Relaxed point defects in NSrF2NaCa (P3m1)

Each is one defect in a periodic cell, named by the atoms that it adds and removes. Nearby atoms may have rearranged, and its site needn't be the most stable one. Unless it was free, the lattice is the bulk crystal's, which may come from another functional.

One Na vacancy (Ca24F48N24Na23Sr24, charge -1), relaxed in r2SCAN:
143
Lattice="5.3677 -9.2971 8.4437 -10.7354 0 8.4437 -7.1569 -12.3962 0" pbc="T T T"
N -7.157 -12.397 0.047
N -5.366 -9.299 0.016
N -1.786 -3.092 0.02
Sr -5.362 -7.235 1.434
Sr -3.572 -4.13 1.434
Sr -7.154 -10.345 1.496
Sr -1.777 -1.017 1.5
F -7.153 -14.66 3.101
F -9.129 -11.252 3.097
F -5.18 -11.268 3.1
F -7.144 -8.237 3.175
F -3.552 -8.239 3.182
F -5.369 -5.161 3.185
F -1.804 -5.194 3.185
F -3.605 -2.085 3.178
Na -5.39 -15.467 4.425
Na -10.709 -12.39 4.414
Na -3.603 -12.393 4.422
Na -8.925 -9.322 4.416
Na -5.373 -9.329 4.411
Na -1.789 -9.3 4.41
Na -7.148 -6.201 4.416
Na -3.579 -6.202 4.412
Na -0.011 -6.201 4.417
Na -5.371 -3.095 4.429
Na -1.774 -3.064 4.416
F -3.572 -16.555 5.623
F -1.754 -13.422 5.622
F -10.747 -10.322 5.622
F -3.556 -10.315 5.632
F 0.01 -10.324 5.618
F -8.946 -7.207 5.606
F -5.347 -7.208 5.619
F -1.791 -7.239 5.618
F 1.788 -7.241 5.618
F -3.596 -4.157 5.62
F -7.162 -4.132 5.618
F -0.007 -4.147 5.628
F -5.395 -1.027 5.618
F -9.13 -13.523 5.703
F -5.174 -13.54 5.708
F -7.151 -10.129 5.698
Ca -5.366 -17.555 7.215
Ca -1.79 -17.576 7.241
Ca -10.734 -14.452 7.212
Ca -3.58 -14.462 7.215
Ca 0.003 -14.46 7.223
Ca -7.154 -14.444 7.172
Ca -12.519 -11.368 7.211
Ca -8.927 -11.375 7.163
Ca -5.375 -11.374 7.169
Ca -1.789 -11.363 7.219
Ca 1.806 -11.351 7.242
Ca -10.721 -8.273 7.198
Ca -7.149 -8.268 7.204
Ca -3.579 -8.267 7.215
Ca 0.004 -8.264 7.215
Ca 3.587 -8.268 7.25
Ca -8.942 -5.158 7.215
Ca -5.37 -5.161 7.222
Ca -1.793 -5.154 7.21
Ca -7.169 -2.056 7.24
N -7.152 -12.396 8.42
N -12.51 -9.29 8.422
N -8.935 -9.3 8.445
N -14.305 -6.198 8.443
N -10.728 -6.212 8.425
N -0.015 -6.192 8.43
N -3.576 -18.595 8.463
N -12.531 -15.495 8.462
N -8.948 -15.491 8.454
N -5.366 -15.499 8.457
N -1.779 -15.496 8.46
N -14.314 -12.397 8.46
N -10.735 -12.391 8.455
N -3.572 -12.395 8.457
N 0.003 -12.394 8.454
N -5.362 -9.298 8.453
N -1.782 -9.295 8.45
N 1.791 -9.296 8.464
N -7.16 -6.19 8.456
N -3.581 -6.197 8.454
N -8.949 -3.091 8.464
Sr -5.383 -19.613 9.873
Sr -10.736 -16.524 9.875
Sr -7.16 -16.515 9.856
Sr -3.574 -16.532 9.88
Sr -16.112 -13.413 9.945
Sr -12.524 -13.423 9.883
Sr -8.934 -13.42 9.858
Sr -5.374 -13.425 9.859
Sr -1.786 -13.428 9.879
Sr -14.291 -10.325 9.87
Sr -10.718 -10.33 9.851
Sr -7.153 -10.342 9.856
Sr -3.585 -10.336 9.86
Sr 0.006 -10.328 9.881
Sr -12.51 -7.235 9.857
Sr -8.946 -7.239 9.866
Sr -5.37 -7.233 9.871
Sr -1.792 -7.226 9.867
Sr -10.734 -4.155 9.873
Sr -7.162 -4.127 9.885
F -7.193 -20.66 11.63
F -12.525 -17.572 11.638
F -8.956 -17.568 11.631
F -5.384 -17.54 11.63
F -14.293 -14.472 11.626
F -10.728 -14.465 11.634
F -7.161 -14.455 11.63
F -3.582 -14.454 11.629
F -12.49 -11.356 11.633
F -8.933 -11.363 11.632
F -5.374 -11.365 11.633
F -1.801 -11.363 11.636
F -10.735 -8.267 11.625
F -7.158 -8.275 11.63
F -3.591 -8.267 11.633
F -8.945 -5.198 11.636
Na -10.747 -18.601 12.866
Na -7.161 -18.598 12.855
Na -12.537 -15.494 12.874
Na -8.952 -15.498 12.855
Na -5.371 -15.493 12.851
Na -10.72 -12.393 12.861
Na -7.155 -12.394 12.864
Na -3.588 -12.394 12.865
Na -8.944 -9.3 12.858
Na -5.378 -9.303 12.861
Na -1.807 -9.297 12.866
Na -7.162 -6.21 12.867
F -7.166 -16.52 14.047
F -8.957 -19.625 14.06
F -10.736 -16.529 14.061
F -8.937 -13.428 14.061
F -5.371 -13.424 14.058
F -7.156 -10.328 14.068
F -3.594 -10.328 14.066
F -5.373 -7.244 14.069
Ca -10.744 -20.665 15.692
Ca -8.946 -17.563 15.654
Ca -7.152 -14.456 15.66
Ca -5.366 -11.35 15.691
